Relaxed surfaces of Co3Al2B2 (Cmmm)

Miller indices refer to the conventional cell with roughly a = 2.9 Å, b = 16.9 Å, c = 2.8 Å. A slab's termination, or an adsorbate's site, needn't be the most stable one. Unless it was free, the lattice is the bulk crystal's, which may come from another functional.

A (061) slab (12 Al, 12 B and 18 Co atoms, net moment 14.9 μB), relaxed in r2SCAN:
42
Lattice="2.9602 0 0 1.4801 11.706 0 0 0 24.4527" pbc="T T F"
B 2.96 7.423 7.13
Al 2.96 3.972 7.239
B 1.48 8.132 7.227
Co 1.48 2.01 7.28
Co 2.96 9.498 7.321
Al 1.48 11.671 7.27
Co 1.48 6.077 7.677
B 2.96 5.485 8.999
Al 2.96 1.939 9.202
Co 2.96 11.689 9.246
Co 2.96 7.568 9.287
Al 1.48 9.7 9.263
Co 1.48 4.054 9.512
B 1.48 6.171 9.713
B 2.96 3.519 10.904
Co 2.96 5.616 11.139
Co 2.96 9.716 11.217
Al 1.48 11.668 11.18
Al 1.48 7.775 11.302
Co 1.48 2.098 11.415
B 1.48 4.203 11.615
B 2.96 1.573 12.838
Co 2.96 3.677 13.037
Co 2.96 7.765 13.235
Al 1.48 9.706 13.15
Co 1.48 0.16 13.314
Al 1.48 5.814 13.273
B 1.48 2.257 13.548
B 1.48 11.311 14.74
Co 2.96 1.721 14.941
Co 2.96 5.792 15.207
Al 1.48 7.782 15.19
Co 2.96 9.914 15.166
Al 1.48 3.837 15.251
B 1.48 0.291 15.454
Co 1.48 11.405 16.776
Co 2.96 7.984 17.132
Al 1.48 1.803 17.214
Co 2.96 3.765 17.173
Al 1.48 5.811 17.183
B 1.48 9.349 17.226
B 2.96 10.059 17.322

A (111) slab (12 Al, 12 B and 18 Co atoms, net moment 13.4 μB), relaxed in r2SCAN:
42
Lattice="4.0491 0 0 -1.082 8.3279 0 0 0 24.9306" pbc="T T F"
B 3.19 4.497 7.046
Al -0.765 6.666 7.216
Co 1.246 5.093 7.314
Co 1.254 8.061 7.447
Al 0.312 1.142 7.579
B 0.257 3.372 7.665
Co 2.305 2.795 7.927
B 1.253 4.197 9.007
Co 3.299 4.876 9.2
Al 1.293 6.493 9.282
Co -0.732 7.84 9.458
Al 2.369 0.857 9.576
Co 0.312 2.461 9.845
B 2.332 3.132 9.898
B 3.364 3.968 11.056
Co 1.32 4.609 11.087
Al -0.655 6.244 11.303
Co 1.375 7.596 11.46
Al 0.424 0.612 11.622
Co 2.389 2.257 11.778
B 0.394 2.882 11.922
B 1.525 3.732 13.008
Co -0.47 4.356 13.152
Al 1.495 6.001 13.309
Co -0.538 7.345 13.471
Al 2.574 0.37 13.627
Co 0.599 2.004 13.844
B 2.604 2.645 13.875
B -0.413 3.481 15.033
Co 1.607 4.153 15.085
Al -0.45 5.757 15.354
Co 1.569 7.101 15.473
Al 0.626 0.121 15.649
Co 2.669 1.737 15.731
B 0.666 2.416 15.923
Co -0.386 3.818 17.004
B 1.662 3.242 17.265
Al 1.607 5.471 17.352
Co -0.417 6.88 17.483
Co 0.673 1.52 17.617
Al 1.602 8.276 17.715
B 2.778 2.116 17.884

A (101) slab (22 Al, 22 B and 33 Co atoms, net moment 25.1 μB), relaxed in r2SCAN:
77
Lattice="4.0491 0 0 0 16.5328 0 0 0 24.1188" pbc="T T F"
Co 3.86 0 7.031
Al 1.829 1.422 6.958
B 1.924 3.598 7.035
B 1.924 12.935 7.035
Al 1.829 15.111 6.958
Co 3.866 2.982 7.232
Co 3.866 13.551 7.232
B 0.812 4.644 7.784
B 0.812 11.889 7.784
Al 0.763 6.864 7.967
Co 2.786 8.266 8.002
Al 0.763 9.669 7.967
Co 2.807 5.195 8.122
Co 2.807 11.338 8.122
Co 1.796 0 9.039
Al 3.823 1.357 9.017
B 3.867 3.675 9.019
B 3.867 12.858 9.019
Al 3.823 15.176 9.017
Co 1.816 2.98 9.133
Co 1.816 13.553 9.133
B 2.792 4.62 10.043
Al 2.762 6.916 10.002
Co 0.734 8.266 10.035
Al 2.762 9.617 10.002
B 2.792 11.913 10.043
Co 0.768 5.298 10.067
Co 0.768 11.235 10.067
Co 3.816 3.014 11.017
Co 3.816 13.518 11.017
Co 3.749 0 11.052
Al 1.733 1.361 11.054
B 1.767 3.647 11.089
B 1.767 12.886 11.089
Al 1.733 15.172 11.054
B 0.664 4.622 12.059
Co 2.688 5.279 12.059
Al 0.664 6.919 12.059
Co 2.688 8.266 12.059
Al 0.664 9.614 12.059
Co 2.688 11.254 12.059
B 0.664 11.911 12.059
B 3.61 3.647 13.03
B 3.61 12.886 13.03
Co 1.627 0 13.067
Al 3.643 1.361 13.065
Co 1.56 3.014 13.102
Co 1.56 13.518 13.102
Al 3.643 15.172 13.065
B 2.584 4.62 14.075
Co 0.559 5.298 14.052
Al 2.614 6.916 14.117
Co 0.593 8.266 14.084
Al 2.614 9.617 14.117
Co 0.559 11.235 14.052
B 2.584 11.913 14.075
Co 3.56 2.98 14.986
Co 3.56 13.553 14.986
Co 3.581 0 15.08
Al 1.553 1.357 15.102
B 1.509 3.675 15.099
B 1.509 12.858 15.099
Al 1.553 15.176 15.102
Co 2.57 5.195 15.997
Co 2.57 11.338 15.997
Co 2.59 8.266 16.117
Al 0.564 6.864 16.152
Al 0.564 9.669 16.152
B 0.515 4.644 16.335
B 0.515 11.889 16.335
Co 1.51 2.982 16.886
Co 1.51 13.551 16.886
Co 1.516 0 17.088
B 3.453 3.598 17.084
B 3.453 12.935 17.084
Al 3.547 1.422 17.161
Al 3.547 15.111 17.161

A (010) slab (4 Al, 4 B and 6 Co atoms, net moment 5 μB), relaxed in r2SCAN with the first 6 atoms held:
14
Lattice="2.7628 0 0 0 2.9602 0 0 0 28.9076" pbc="T T F"
Co 0 1.48 12.269
Al 1.381 0 13.631
Co 0 1.48 15.276
B 1.381 0 15.924
B 1.381 1.48 16.881
Co 0 0 17.529
Co 0 0 7.144
B 1.381 1.48 7.59
B 1.381 0 8.624
Co 0 1.48 9.285
Al 1.381 0 10.906
Al 1.381 1.48 19.168
Co 0 0 20.571
Al 1.381 1.48 21.868
